Relaxed crystal structures

GaSe (I4/mcm), relaxed in r2SCAN+rVV10:
{"group": "I4/mcm", "cell": {"a": 7.708, "c": 6.235}, "sites": [["Ga", "4a", 0, 0, 0.25], ["Ga", "4b", 0, 0.5, 0.25], ["Se", "8h", 0.1703, 0.6703, 0]]}
